Relaxed structures: Ag(111) on Sn-ended CaSnO3(010) (orthorhombic perovskite structure)

The metal film is strained to fit the substrate, and the learned potential PET-MAD placed it. DFT then relaxed the substrate's upper half and the film's two nearest planes, with the rest of the film rigid.

The substrate's slab alone (24 Ca, 72 O and 24 Sn atoms), relaxed in r2SCAN+rVV10:
120
Lattice="5.4976 5.6703 0 -10.9951 5.6703 0 0 0 34.5748" pbc="T T F"
O -2.274 2.606 5.5
O -5.977 5.441 5.5
O -0.48 5.441 5.5
O 5.018 5.441 5.5
O -7.772 8.276 5.5
O -2.274 8.276 5.5
Ca -5.625 3.195 5.681
Ca -0.128 3.195 5.681
Ca -8.124 6.03 5.681
Ca -2.626 6.03 5.681
Ca 2.871 6.03 5.681
Ca -5.625 8.865 5.681
O 1.03 1.754 7.066
O -3.784 4.588 7.066
O 1.713 4.588 7.066
O -4.467 7.424 7.066
O 1.03 7.424 7.066
O -3.784 10.259 7.066
Sn 0.014 0.015 7.451
Sn -2.768 2.85 7.451
Sn 2.73 2.851 7.451
Sn -5.483 5.686 7.451
Sn 0.014 5.686 7.451
Sn -2.768 8.521 7.451
O -1.702 1.109 7.883
O -6.549 3.944 7.883
O -1.052 3.944 7.883
O -7.2 6.779 7.883
O -1.702 6.779 7.883
O -6.549 9.614 7.883
Ca -0.076 2.525 9.439
O -3.317 3.057 9.436
O 2.181 3.057 9.436
Ca -8.173 5.36 9.44
Ca -2.675 5.36 9.44
Ca 2.822 5.36 9.44
O -10.43 5.892 9.436
O -4.932 5.892 9.436
O 0.565 5.892 9.436
Ca -5.574 8.195 9.439
Ca -0.076 8.195 9.439
O -3.317 8.728 9.436
O -1.669 1.135 10.986
O -6.579 3.97 10.986
O -1.081 3.97 10.986
O -7.166 6.805 10.986
O -1.669 6.805 10.986
O -6.579 9.64 10.986
Sn 0.001 0 11.4
Sn -2.751 2.834 11.4
Sn 2.747 2.834 11.4
Sn -5.497 5.67 11.4
Sn 0.001 5.67 11.4
Sn -2.751 8.505 11.4
O 1.084 1.697 11.836
O -3.833 4.532 11.836
O 1.665 4.532 11.836
O -4.414 7.367 11.836
O 1.084 7.367 11.836
O -3.833 10.203 11.836
O -2.167 2.618 13.373
Ca -5.412 3.145 13.371
Ca 0.086 3.145 13.371
O -6.081 5.453 13.373
O -0.583 5.453 13.373
O 4.914 5.453 13.373
Ca -8.333 5.98 13.371
Ca -2.836 5.98 13.371
Ca 2.662 5.98 13.371
O -7.665 8.288 13.373
O -2.167 8.288 13.373
Ca -5.412 8.815 13.371
O 1.1 1.687 14.891
O -3.85 4.522 14.891
O 1.647 4.522 14.891
O -4.397 7.357 14.891
O 1.1 7.357 14.891
O -3.85 10.193 14.891
Sn -0.002 0.011 15.334
Sn -2.748 2.846 15.334
Sn 2.75 2.846 15.334
Sn -5.5 5.681 15.334
Sn -0.002 5.681 15.334
Sn -2.748 8.516 15.334
O -1.65 1.164 15.812
O -6.598 3.999 15.812
O -1.1 3.999 15.812
O -7.148 6.834 15.812
O -1.65 6.834 15.812
O -6.598 9.67 15.812
O -3.334 3.054 17.295
O 2.163 3.054 17.295
O -10.412 5.889 17.296
O -4.914 5.889 17.296
O 0.583 5.889 17.296
O -3.334 8.724 17.295
Ca -0.115 2.552 17.386
Ca -8.133 5.387 17.385
Ca -2.636 5.387 17.385
Ca 2.862 5.387 17.385
Ca -5.613 8.222 17.386
Ca -0.116 8.222 17.386
O -1.577 1.233 18.922
O -6.672 4.069 18.922
O -1.175 4.069 18.922
O -7.074 6.904 18.922
O -1.577 6.904 18.922
O -6.672 9.739 18.922
Sn -2.847 2.81 19.245
Sn 2.651 2.81 19.245
Sn -10.9 5.645 19.245
Sn -5.402 5.645 19.245
Sn 0.095 5.645 19.245
Sn -2.847 8.481 19.245
O 1.017 1.73 19.672
O -3.769 4.565 19.672
O 1.729 4.565 19.672
O -4.48 7.4 19.672
O 1.017 7.4 19.672
O -3.769 10.235 19.672

The strained film alone (52 Ag atoms), relaxed in r2SCAN+rVV10:
52
Lattice="5.4976 5.6703 0 -10.9951 5.6703 0 0 0 34.5748" pbc="T T F"
Ag 0.268 1.801 21.973
Ag -4.383 3.546 21.973
Ag -1.423 3.982 21.973
Ag 1.537 4.418 21.973
Ag 4.497 4.854 21.973
Ag -9.035 5.29 21.973
Ag -6.075 5.727 21.973
Ag -3.115 6.163 21.973
Ag -0.155 6.599 21.973
Ag 2.806 7.035 21.973
Ag -7.767 7.907 21.973
Ag -4.806 8.344 21.973
Ag -1.846 8.78 21.973
Ag -1.336 2.28 24.314
Ag 1.624 2.716 24.314
Ag -5.988 4.025 24.314
Ag -3.028 4.461 24.314
Ag -0.068 4.897 24.314
Ag 2.893 5.333 24.314
Ag -10.64 5.769 24.314
Ag -7.68 6.206 24.314
Ag -4.719 6.642 24.314
Ag -1.759 7.078 24.314
Ag 1.201 7.514 24.314
Ag -6.411 8.823 24.314
Ag -3.451 9.259 24.314
Ag -2.96 2.778 26.634
Ag 0 3.214 26.634
Ag 2.96 3.65 26.634
Ag -7.612 4.522 26.634
Ag -4.652 4.958 26.634
Ag -1.692 5.395 26.634
Ag 1.269 5.831 26.634
Ag 4.229 6.267 26.634
Ag -9.304 6.703 26.634
Ag -6.343 7.139 26.634
Ag -3.383 7.576 26.634
Ag -0.423 8.012 26.634
Ag -5.075 9.756 26.634
Ag 0.141 1.614 28.987
Ag -4.511 3.359 28.987
Ag -1.551 3.795 28.987
Ag 1.41 4.232 28.987
Ag 4.37 4.668 28.987
Ag -9.163 5.104 28.987
Ag -6.202 5.54 28.987
Ag -3.242 5.976 28.987
Ag -0.282 6.412 28.987
Ag 2.678 6.849 28.987
Ag -7.894 7.721 28.987
Ag -4.934 8.157 28.987
Ag -1.973 8.593 28.987
